Relaxed surfaces of YScLiNaS3Se (R3m)

Miller indices refer to the conventional cell with roughly a = 3.9 Å, c = 77.3 Å. A slab's termination, or an adsorbate's site, needn't be the most stable one. Unless it was free, the lattice is the bulk crystal's, which may come from another functional.

A (0001) slab (4 Li, 4 Na, 12 S, 4 Sc, 4 Se and 4 Y atoms), relaxed in r2SCAN with the first 22 atoms held:
32
Lattice="3.8768 0 0 0 6.7148 0 0 0 41.0696" pbc="T T F"
S 0 0 12.296
S 1.938 3.357 12.296
Li 0 2.238 13.838
Li 1.938 5.596 13.838
S 1.938 1.119 15.41
S 0 4.477 15.41
Sc 0 0 16.787
Sc 1.938 3.357 16.787
Se 0 2.238 18.328
Se 1.938 5.596 18.328
Na 1.938 1.119 20.27
Na 0 4.477 20.27
S 0 0 22.083
S 1.938 3.357 22.083
Y 0 2.238 23.635
Y 1.938 5.596 23.635
S 1.938 1.119 25.186
S 0 4.477 25.186
Na 0 0 27.001
Na 1.938 3.357 27.001
S 0 2.238 28.834
S 1.938 5.596 28.834
Li 0 0.058 8.252
S 1.938 5.639 9.141
S 0 2.208 9.216
Y 0 4.447 10.713
Y 1.938 1.141 10.77
Sc 1.938 1.096 30.211
Sc 0 4.499 30.204
Se 0 6.694 31.741
Se 1.938 3.369 31.789
Li 0 2.196 32.746

A (11-20) slab (12 Li, 12 Na, 36 S, 12 Sc, 12 Se and 12 Y atoms), relaxed in r2SCAN:
96
Lattice="6.7148 0 0 2.2383 25.7696 0 0 0 24.992" pbc="T T F"
Se 4.287 7.427 7.462
S 2.365 11.424 7.452
S 6.626 14.389 7.488
Se 2.025 20.733 7.484
S 2.185 1.534 7.638
Na 6.824 9.516 7.587
S 6.842 24.282 7.6
Na 2.201 16.301 7.706
S 4.622 18.104 7.714
Y 0.028 0.036 7.771
S 6.884 4.777 7.769
Y 4.493 12.91 7.757
Li 4.916 22.831 8.047
Sc 2.202 6.083 8.132
Sc 6.651 19.408 8.14
Li 4.134 3.002 8.178
Li 7.933 22.583 9.155
Na 3.364 9.548 9.33
Y 1.134 12.884 9.334
Li 1.095 3.105 9.353
Sc 5.568 6.112 9.42
Sc 3.326 19.43 9.413
Y 3.379 -0.002 9.466
S 5.617 1.569 9.547
S 5.609 11.321 9.494
S 3.366 14.45 9.531
Na 5.629 16.179 9.475
S 3.373 24.202 9.496
Se 1.029 7.743 9.669
S 7.859 17.985 9.728
Se 5.529 21.063 9.719
S 3.367 4.668 9.762
S 2.251 1.534 11.527
S 6.683 4.751 11.527
Se 4.416 7.68 11.466
S 2.231 11.371 11.463
S 6.742 14.388 11.479
S 4.492 18.064 11.503
Se 2.221 20.996 11.47
S 6.712 24.233 11.529
Na 6.677 9.612 11.606
Y 4.487 12.873 11.579
Na 2.271 16.194 11.613
Y 2.245 25.76 11.576
Sc 2.186 6.147 11.7
Sc 6.717 19.426 11.706
Li 4.492 22.638 11.745
Li 4.414 3.175 11.76
Li 1.056 3.175 13.232
Li 7.85 22.638 13.247
Sc 5.544 6.147 13.292
Sc 3.359 19.426 13.286
Na 3.319 9.612 13.386
Y 1.13 12.873 13.413
Na 5.628 16.194 13.379
Y 5.603 25.76 13.416
S 5.609 1.534 13.465
S 3.326 4.751 13.465
Se 1.059 7.68 13.526
S 5.588 11.371 13.529
S 3.384 14.388 13.513
S 7.85 18.064 13.489
Se 5.578 20.996 13.522
S 3.355 24.233 13.463
S 6.724 4.668 15.23
Se 4.387 7.743 15.323
S 4.501 17.985 15.264
Se 2.171 21.063 15.273
S 2.259 1.569 15.445
Y 0.021 -0.002 15.526
S 2.251 11.321 15.498
S 6.724 14.45 15.461
Na 2.271 16.179 15.517
S 6.73 24.202 15.496
Li 4.452 3.105 15.639
Sc 2.211 6.112 15.572
Sc 6.683 19.43 15.579
Na 6.721 9.548 15.662
Y 4.491 12.884 15.658
Li 4.575 22.583 15.837
Li 0.776 3.002 16.814
Sc 5.559 6.083 16.86
Sc 3.294 19.408 16.852
Li 8.273 22.831 16.945
Y 3.385 0.036 17.221
S 3.526 4.777 17.223
Y 1.135 12.91 17.235
Na 5.558 16.301 17.286
S 7.98 18.104 17.279
S 5.542 1.534 17.354
Na 3.467 9.516 17.405
S 3.485 24.282 17.392
Se 0.93 7.427 17.53
S 5.723 11.424 17.54
S 3.269 14.389 17.504
Se 5.382 20.733 17.508

A (0001) slab (2 Li, 2 Na, 6 S, 2 Sc, 2 Se and 2 Y atoms), relaxed in r2SCAN with the first 10 atoms held:
16
Lattice="3.8768 0 0 -1.9384 3.3574 0 0 0 39.1279" pbc="T T F"
S 0 0 12.566
Na 0 2.238 14.381
S 1.938 1.119 16.214
Sc 0 0 17.587
Se 0 2.238 19.135
Li 1.938 1.119 20.8
S 0 0 22.336
Y 0 2.238 23.891
S 1.938 1.119 25.446
Li 0 0 26.987
Na 0 0 7.752
S 0 2.238 9.433
Y 1.938 1.119 11.04
S 0 2.238 28.474
Sc 1.938 1.119 29.899
Se 0 0 31.378

A (1 0 -1 16) slab (8 Li, 8 Na, 24 S, 8 Sc, 8 Se and 8 Y atoms), relaxed in r2SCAN with the first 32 atoms held:
64
Lattice="3.8768 0 0 0 31.38 0 0 0 24.0517" pbc="T T F"
S 1.938 6.556 10.407
Na 0 4.412 10.534
Sc 0 8.322 10.542
Li 0 12.237 10.547
Y 0 0.371 10.616
Se 1.938 10.232 10.578
S 1.938 14.138 10.59
Y 0 16.054 10.621
S 1.938 29.838 10.583
S 1.938 2.283 10.65
S 1.938 17.969 10.653
Li 0 19.873 10.693
S 1.938 21.803 10.714
Na 0 27.71 10.699
Sc 0 23.573 10.848
Se 1.938 25.477 10.887
S 0 8.471 13.164
S 0 0.374 13.34
Na 1.938 6.328 13.291
Sc 1.938 10.238 13.299
Se 0 12.148 13.335
Li 1.938 14.153 13.305
S 0 16.053 13.347
Y 1.938 2.287 13.374
S 0 4.199 13.408
Y 1.938 17.969 13.378
S 0 19.884 13.411
Li 1.938 21.789 13.45
S 0 23.719 13.472
Na 1.938 29.626 13.456
Sc 1.938 25.489 13.605
Se 0 27.393 13.645
S 0 4.731 7.655
S 0 27.891 7.7
Na 1.938 2.536 7.75
Se 0 8.302 7.804
S 0 12.248 7.751
S 0 0.258 7.853
Sc 1.938 6.367 7.949
Li 1.938 10.47 7.936
Y 1.938 14.056 7.945
S 0 16.002 7.895
Na 1.938 25.804 7.881
Y 1.938 29.691 7.936
S 0 19.967 8.024
Li 1.938 18.127 8.128
Se 0 23.515 8.076
Sc 1.938 21.609 8.268
S 1.938 10.407 15.905
Sc 0 12.191 15.887
Li 0 15.917 15.93
Li 0 23.532 16.018
S 1.938 2.396 16.137
Y 0 4.343 16.056
Na 0 8.219 16.091
S 1.938 18.019 16.106
Y 0 19.964 16.055
Se 1.938 13.977 16.237
S 1.938 21.771 16.244
S 1.938 25.619 16.176
Sc 0 27.422 16.203
Na 0 0.135 16.294
S 1.938 6.141 16.296
Se 1.938 29.204 16.588

A (1 0 -1 10) slab (16 Li, 16 Na, 48 S, 16 Sc, 16 Se and 16 Y atoms), relaxed in r2SCAN with the first 44 atoms held:
128
Lattice="7.7536 0 0 0 28.0948 0 0 0 27.6182" pbc="T T F"
S 1.938 9.237 11.956
S 5.815 9.237 11.956
S 0 23.28 11.958
S 3.877 23.28 11.958
Na 0 11.348 12.26
Na 3.877 11.348 12.26
Li 1.938 25.14 12.371
Li 5.815 25.14 12.371
S 1.938 13.474 12.556
S 5.815 13.474 12.556
S 0 27.028 12.771
S 3.877 27.028 12.771
Sc 0 15.18 13.036
Sc 3.877 15.18 13.036
Sc 1.938 0.642 13.249
Sc 5.815 0.642 13.249
Se 1.938 17.045 13.446
Se 5.815 17.045 13.446
Se 0 2.501 13.662
Se 3.877 2.501 13.662
Li 0 19.018 13.809
Li 3.877 19.018 13.809
Na 1.938 4.728 13.915
Na 5.815 4.728 13.915
S 0 6.837 14.219
S 3.877 6.837 14.219
S 1.938 20.873 14.224
S 5.815 20.873 14.224
Y 1.938 8.706 14.627
Y 5.815 8.706 14.627
Y 0 22.745 14.631
Y 3.877 22.745 14.631
S 0 10.574 15.036
S 3.877 10.574 15.036
S 1.938 24.617 15.038
S 5.815 24.617 15.038
Na 1.938 12.685 15.339
Na 5.815 12.685 15.339
Li 0 26.477 15.45
Li 3.877 26.477 15.45
S 0 14.812 15.636
S 3.877 14.812 15.636
S 1.938 0.27 15.85
S 5.815 0.27 15.85
S 0 4.242 7.799
S 3.877 4.242 7.798
Na 1.939 2.397 7.857
Na 5.815 2.397 7.857
S 1.881 18.36 7.949
S 5.872 18.36 7.949
Li 0 16.948 8.043
Y 1.939 5.971 8.504
Y 5.815 5.971 8.504
Y 3.877 19.969 8.515
Y 0 20.12 8.532
S 0 7.843 8.784
S 3.877 7.844 8.785
S 1.977 21.984 8.863
S 5.777 21.984 8.863
Na 1.929 10.061 9.181
Na 5.824 10.061 9.181
S 0 12.19 9.49
S 3.877 12.162 9.49
Li 3.877 23.738 9.481
Li 0 23.802 9.509
S 1.935 25.727 9.736
S 5.819 25.727 9.736
Sc 1.963 13.711 10.11
Sc 5.791 13.711 10.11
Se 0 15.639 10.251
Se 3.877 15.625 10.305
Sc 0 27.225 10.334
Sc 3.877 27.217 10.333
Se 1.94 1.085 10.367
Se 5.813 1.085 10.367
Li 1.997 17.647 10.491
Li 5.757 17.647 10.491
Na 0 3.34 10.829
Na 3.877 3.341 10.828
S 1.938 5.476 11.085
S 5.815 5.476 11.085
S 0 19.549 11.123
S 3.877 19.516 11.121
Y 1.94 21.402 11.542
Y 5.813 21.402 11.542
Y 0 7.383 11.557
Y 3.877 7.384 11.556
Sc 1.944 16.479 16.105
Sc 5.81 16.479 16.105
Sc 0 1.992 16.403
Sc 3.877 1.993 16.402
Se 0 18.409 16.399
Se 3.877 18.395 16.395
Se 1.939 3.88 16.684
Se 5.815 3.88 16.684
Li 1.808 20.409 17.162
Li 5.945 20.409 17.162
S 1.938 8.324 17.343
S 5.815 8.324 17.343
S 0 22.313 17.321
S 3.877 22.288 17.397
Na 0 6.153 17.562
Na 3.877 6.152 17.566
Y 0 10.217 17.673
Y 3.877 10.216 17.673
Y 1.921 24.252 17.662
Y 5.832 24.252 17.662
S 1.939 11.946 18.218
S 5.815 11.946 18.218
S 0 25.942 18.194
S 3.877 25.922 18.187
Li 1.947 27.801 18.351
Li 5.806 27.801 18.351
Na 0 13.969 18.477
Na 3.877 13.969 18.471
S 1.922 16.119 18.639
S 5.831 16.119 18.639
S 0 1.457 18.816
S 3.877 1.454 18.815
Sc 3.877 17.844 18.916
Sc 0 17.908 18.927
Sc 1.938 3.313 19.271
Sc 5.816 3.313 19.271
Li 3.877 20.983 19.462
Se 1.951 19.499 19.687
Se 5.803 19.499 19.687
Se 0 4.777 20.115
Se 3.877 4.774 20.117
